Relaxed structures: Fm-3m Pt(111) on P21/m TaSe3(10-2)

21 cells of Pt(111) on 2 of TaSe3(10-2), with [2-31] along [010]; the film is strained by +2.2% and −4.5% in the plane and +1.6% along its normal. The learned potential PET-MAD placed the film on the substrate, for up to three pairs of terminations. DFT then relaxed up to 6 Å on each side of the interface, with the rest of the substrate held and the rest of the film rigid, and the same atoms of each slab alone.

The interface (Pt126Se72Ta24), relaxed in r2SCAN+rVV10:
222
Lattice="-7.032 0 0 -3.516 -19.5455 0 0 0 44.8" pbc="T T F"
Se -7.91 -6.887 7.07
Se -4.394 -6.887 7.07
Se -6.152 -4.38 8.297
Se -2.636 -4.38 8.297
Se -7.909 -8.983 8.504
Se -4.393 -8.983 8.504
Ta -6.152 -7.049 9.001
Ta -2.635 -7.049 9.001
Se -6.152 -1.353 9.353
Se -2.636 -1.353 9.353
Ta -4.394 -3.152 9.874
Ta -0.878 -3.152 9.874
Se -7.91 -11.06 10.24
Se -4.394 -11.06 10.24
Se -7.91 -5.832 10.572
Se -4.394 -5.832 10.572
Se -6.153 -8.385 11.393
Se -2.637 -8.385 11.393
Se -6.15 -3.175 11.825
Se -2.634 -3.175 11.825
Se -7.911 -18.064 12.136
Se -4.395 -18.064 12.136
Ta -6.149 -11.118 12.19
Ta -2.633 -11.118 12.19
Se -7.909 -13.093 12.281
Se -4.393 -13.093 12.281
Ta -7.908 -7.155 12.967
Ta -4.393 -7.155 12.967
Se -9.67 -15.567 13.338
Se -6.154 -15.567 13.338
Se -6.151 -5.214 13.435
Se -2.635 -5.214 13.435
Se -4.394 -0.562 13.583
Se -0.877 -0.562 13.583
Se -7.911 -9.803 13.672
Se -4.395 -9.803 13.672
Ta -9.669 -18.195 14.085
Ta -6.153 -18.195 14.085
Ta -7.911 -14.256 14.844
Ta -4.395 -14.256 14.844
Se -6.153 -12.28 14.772
Se -2.637 -12.28 14.772
Se -6.153 -7.37 14.878
Se -2.637 -7.37 14.878
Se -4.395 -2.61 15.333
Se -0.879 -2.61 15.333
Se -7.911 -16.958 15.647
Se -4.395 -16.958 15.647
Se -9.669 -19.499 16.499
Se -6.153 -19.499 16.499
Se -6.153 -14.302 16.813
Se -2.637 -14.302 16.813
Se -7.911 -9.542 17.268
Se -4.395 -9.542 17.268
Ta -6.153 -2.656 17.302
Ta -2.637 -2.656 17.302
Se -4.395 -4.632 17.374
Se -0.879 -4.632 17.374
Ta -7.915 -18.264 18.046
Ta -4.398 -18.269 18.054
Se -9.672 -16.326 18.538
Se -6.154 -16.331 18.547
Se -6.152 -7.041 18.527
Se -2.639 -7.044 18.501
Se -7.915 -11.488 18.57
Se -4.398 -11.489 18.567
Se -4.401 -1.364 18.807
Se -0.871 -1.367 18.807
Ta -6.155 -9.611 19.245
Ta -2.639 -9.603 19.238
Se -9.664 -18.533 19.942
Se -6.159 -18.547 19.927
Se -2.638 -3.784 19.877
Ta -7.931 -5.745 20.019
Ta -4.376 -5.744 20.021
Se -6.153 -3.813 19.999
Se -7.915 -8.52 20.874
Se -4.396 -8.536 20.873
Se -6.161 -11.18 21.401
Se -2.647 -11.171 21.377
Se -6.151 -5.794 21.947
Se -2.636 -5.84 21.938
Se -4.588 -17.166 22.304
Se -8.262 -16.906 22.451
Ta -7.923 -10.252 23.189
Ta -4.425 -10.272 23.162
Se -4.59 -0.415 23.664
Se -6.88 -15.323 23.776
Se -6.148 -8.359 23.765
Se -2.675 -8.432 23.88
Se -1.217 -0.5 23.872
Ta -10.027 -18.199 23.953
Ta -6.415 -17.897 24.034
Se -2.667 -12.019 24.006
Se -6.232 -12.028 24.129
Se -3.747 -14.992 24.519
Pt -4.306 -16.942 25.894
Pt -7.841 -10.118 26.035
Pt -4.766 -1.053 26.043
Pt -6.79 -15.861 26.117
Pt -5.282 -10.952 26.095
Pt -3.287 -9.143 26.139
Pt -5.86 -8.238 26.15
Pt -8.755 -17.743 26.161
Pt -4.288 -3.753 26.236
Pt -2.267 -1.968 26.235
Pt -0.256 -0.153 26.158
Pt -7.27 -12.926 26.335
Pt -8.344 -7.301 26.294
Pt -3.81 -6.41 26.292
Pt -6.31 -5.53 26.28
Pt -1.785 -4.633 26.274
Pt -6.783 -2.872 26.274
Pt -6.322 -18.777 26.407
Pt -9.255 -14.875 26.367
Pt -4.772 -13.889 26.402
Pt -2.773 -11.969 26.365
Pt -4.806 -9.589 28.435
Pt -3.326 -17.976 28.455
Pt -5.819 -17.03 28.476
Pt -6.815 -11.407 28.546
Pt -7.333 -8.66 28.52
Pt -3.814 -2.124 28.515
Pt -6.307 -1.189 28.497
Pt -7.842 -18.904 28.603
Pt -8.327 -16.124 28.566
Pt -3.814 -15.219 28.604
Pt -6.333 -14.262 28.58
Pt -8.827 -13.305 28.598
Pt -4.326 -12.354 28.598
Pt -2.288 -10.485 28.567
Pt -2.813 -7.733 28.581
Pt -5.328 -6.823 28.562
Pt -7.83 -5.863 28.618
Pt -3.311 -4.929 28.614
Pt -5.809 -4.002 28.606
Pt -1.29 -3.065 28.61
Pt -1.781 -0.31 28.641
Pt -9.376 -19.171 30.83
Pt -4.841 -18.231 30.82
Pt -7.345 -17.321 30.848
Pt -9.859 -16.412 30.838
Pt -5.348 -15.475 30.834
Pt -3.846 -10.802 30.835
Pt -6.345 -9.885 30.798
Pt -1.819 -8.959 30.849
Pt -4.343 -8.04 30.831
Pt -2.839 -3.353 30.846
Pt -5.33 -2.41 30.814
Pt -7.86 -14.538 30.858
Pt -3.333 -13.605 30.867
Pt -5.844 -12.682 30.854
Pt -8.356 -11.741 30.853
Pt -6.848 -7.1 30.851
Pt -2.335 -6.169 30.867
Pt -4.846 -5.233 30.858
Pt -7.355 -4.293 30.859
Pt -0.797 -1.502 30.872
Pt -3.327 -0.563 30.875
Pt -3.843 -19.462 33.117
Pt -6.355 -18.532 33.117
Pt -8.866 -17.601 33.117
Pt -4.346 -16.67 33.117
Pt -6.857 -15.739 33.117
Pt -9.368 -14.809 33.117
Pt -4.848 -13.878 33.117
Pt -7.359 -12.947 33.117
Pt -2.839 -12.017 33.117
Pt -5.35 -11.086 33.117
Pt -7.862 -10.155 33.117
Pt -3.341 -9.224 33.117
Pt -5.852 -8.294 33.117
Pt -1.332 -7.363 33.117
Pt -3.843 -6.432 33.117
Pt -6.355 -5.501 33.117
Pt -1.834 -4.571 33.117
Pt -4.345 -3.64 33.117
Pt -6.857 -2.709 33.117
Pt -2.336 -1.778 33.117
Pt -4.848 -0.848 33.117
Pt -7.873 -18.841 35.4
Pt -3.352 -17.91 35.4
Pt -5.864 -16.979 35.4
Pt -8.375 -16.049 35.4
Pt -3.855 -15.118 35.4
Pt -6.366 -14.187 35.4
Pt -8.878 -13.256 35.4
Pt -4.357 -12.325 35.4
Pt -6.869 -11.395 35.4
Pt -2.348 -10.464 35.4
Pt -4.859 -9.533 35.4
Pt -7.371 -8.602 35.4
Pt -2.85 -7.672 35.4
Pt -5.362 -6.741 35.4
Pt -7.873 -5.81 35.4
Pt -3.353 -4.88 35.4
Pt -5.864 -3.949 35.4
Pt -1.343 -3.018 35.4
Pt -3.855 -2.087 35.4
Pt -6.366 -1.157 35.4
Pt -1.846 -0.226 35.4
Pt -9.387 -19.142 37.724
Pt -4.866 -18.212 37.724
Pt -7.377 -17.281 37.724
Pt -9.889 -16.35 37.724
Pt -5.368 -15.419 37.724
Pt -7.88 -14.489 37.724
Pt -3.359 -13.558 37.724
Pt -5.871 -12.627 37.724
Pt -8.382 -11.696 37.724
Pt -3.861 -10.766 37.724
Pt -6.373 -9.835 37.724
Pt -1.852 -8.904 37.724
Pt -4.364 -7.973 37.724
Pt -6.875 -7.043 37.724
Pt -2.355 -6.112 37.724
Pt -4.866 -5.181 37.724
Pt -7.377 -4.25 37.724
Pt -2.857 -3.32 37.724
Pt -5.368 -2.389 37.724
Pt -0.848 -1.458 37.724
Pt -3.359 -0.527 37.724

The strained slab of Fm-3m Pt(111) alone (Pt126), relaxed in r2SCAN+rVV10:
126
Lattice="-7.032 0 0 -3.516 -19.5455 0 0 0 25.6" pbc="T T F"
Pt -3.746 -19.538 7.119
Pt -6.258 -18.607 7.12
Pt -8.769 -17.676 7.12
Pt -4.249 -16.745 7.12
Pt -6.76 -15.814 7.12
Pt -9.271 -14.884 7.12
Pt -4.751 -13.953 7.12
Pt -7.263 -13.022 7.12
Pt -2.742 -12.092 7.12
Pt -5.253 -11.16 7.119
Pt -7.765 -10.23 7.119
Pt -3.244 -9.299 7.119
Pt -5.756 -8.369 7.119
Pt -8.267 -7.438 7.119
Pt -3.747 -6.507 7.119
Pt -6.258 -5.577 7.119
Pt -1.737 -4.646 7.119
Pt -4.249 -3.716 7.119
Pt -6.76 -2.784 7.119
Pt -2.24 -1.854 7.119
Pt -4.751 -0.923 7.12
Pt -7.813 -18.926 9.418
Pt -3.293 -17.995 9.418
Pt -5.804 -17.064 9.418
Pt -8.316 -16.133 9.418
Pt -3.795 -15.202 9.418
Pt -6.306 -14.272 9.418
Pt -8.818 -13.341 9.418
Pt -4.297 -12.41 9.418
Pt -6.809 -11.479 9.418
Pt -2.288 -10.548 9.417
Pt -4.8 -9.618 9.417
Pt -7.311 -8.687 9.417
Pt -2.79 -7.756 9.417
Pt -5.302 -6.826 9.417
Pt -7.813 -5.895 9.417
Pt -3.293 -4.965 9.417
Pt -5.804 -4.034 9.417
Pt -1.283 -3.103 9.417
Pt -3.795 -2.173 9.417
Pt -6.306 -1.242 9.417
Pt -1.786 -0.311 9.417
Pt -9.357 -19.227 11.679
Pt -4.837 -18.297 11.679
Pt -7.348 -17.366 11.679
Pt -9.86 -16.435 11.679
Pt -5.339 -15.504 11.679
Pt -7.851 -14.573 11.679
Pt -3.33 -13.643 11.679
Pt -5.841 -12.712 11.679
Pt -8.353 -11.781 11.679
Pt -3.832 -10.85 11.679
Pt -6.344 -9.919 11.679
Pt -1.823 -8.989 11.679
Pt -4.335 -8.058 11.679
Pt -6.846 -7.127 11.679
Pt -2.325 -6.197 11.679
Pt -4.837 -5.266 11.679
Pt -7.348 -4.335 11.679
Pt -2.828 -3.405 11.679
Pt -5.339 -2.474 11.679
Pt -0.818 -1.543 11.679
Pt -3.33 -0.613 11.679
Pt -3.858 -19.519 13.938
Pt -6.369 -18.589 13.938
Pt -8.881 -17.658 13.938
Pt -4.36 -16.727 13.938
Pt -6.872 -15.796 13.938
Pt -9.383 -14.866 13.938
Pt -4.862 -13.935 13.938
Pt -7.374 -13.004 13.938
Pt -2.853 -12.073 13.938
Pt -5.365 -11.143 13.938
Pt -7.876 -10.212 13.938
Pt -3.356 -9.281 13.938
Pt -5.867 -8.351 13.938
Pt -1.346 -7.42 13.938
Pt -3.858 -6.489 13.938
Pt -6.369 -5.558 13.938
Pt -1.849 -4.628 13.938
Pt -4.36 -3.697 13.938
Pt -6.871 -2.766 13.938
Pt -2.351 -1.835 13.938
Pt -4.862 -0.905 13.938
Pt -7.888 -18.898 16.221
Pt -3.367 -17.967 16.221
Pt -5.878 -17.036 16.221
Pt -8.39 -16.105 16.221
Pt -3.869 -15.175 16.221
Pt -6.381 -14.244 16.221
Pt -8.892 -13.313 16.221
Pt -4.372 -12.382 16.221
Pt -6.883 -11.452 16.221
Pt -2.363 -10.521 16.221
Pt -4.874 -9.59 16.221
Pt -7.385 -8.659 16.221
Pt -2.865 -7.729 16.221
Pt -5.376 -6.798 16.221
Pt -7.888 -5.867 16.221
Pt -3.367 -4.936 16.221
Pt -5.878 -4.006 16.221
Pt -1.358 -3.075 16.221
Pt -3.869 -2.144 16.221
Pt -6.381 -1.214 16.221
Pt -1.86 -0.283 16.221
Pt -9.401 -19.199 18.546
Pt -4.881 -18.268 18.546
Pt -7.392 -17.338 18.546
Pt -9.903 -16.407 18.546
Pt -5.383 -15.476 18.546
Pt -7.894 -14.546 18.546
Pt -3.374 -13.615 18.546
Pt -5.885 -12.684 18.546
Pt -8.397 -11.753 18.546
Pt -3.876 -10.822 18.546
Pt -6.387 -9.892 18.546
Pt -1.867 -8.961 18.546
Pt -4.378 -8.03 18.546
Pt -6.89 -7.1 18.546
Pt -2.369 -6.169 18.546
Pt -4.881 -5.238 18.546
Pt -7.392 -4.307 18.546
Pt -2.872 -3.377 18.546
Pt -5.383 -2.446 18.546
Pt -0.862 -1.515 18.546
Pt -3.374 -0.584 18.546
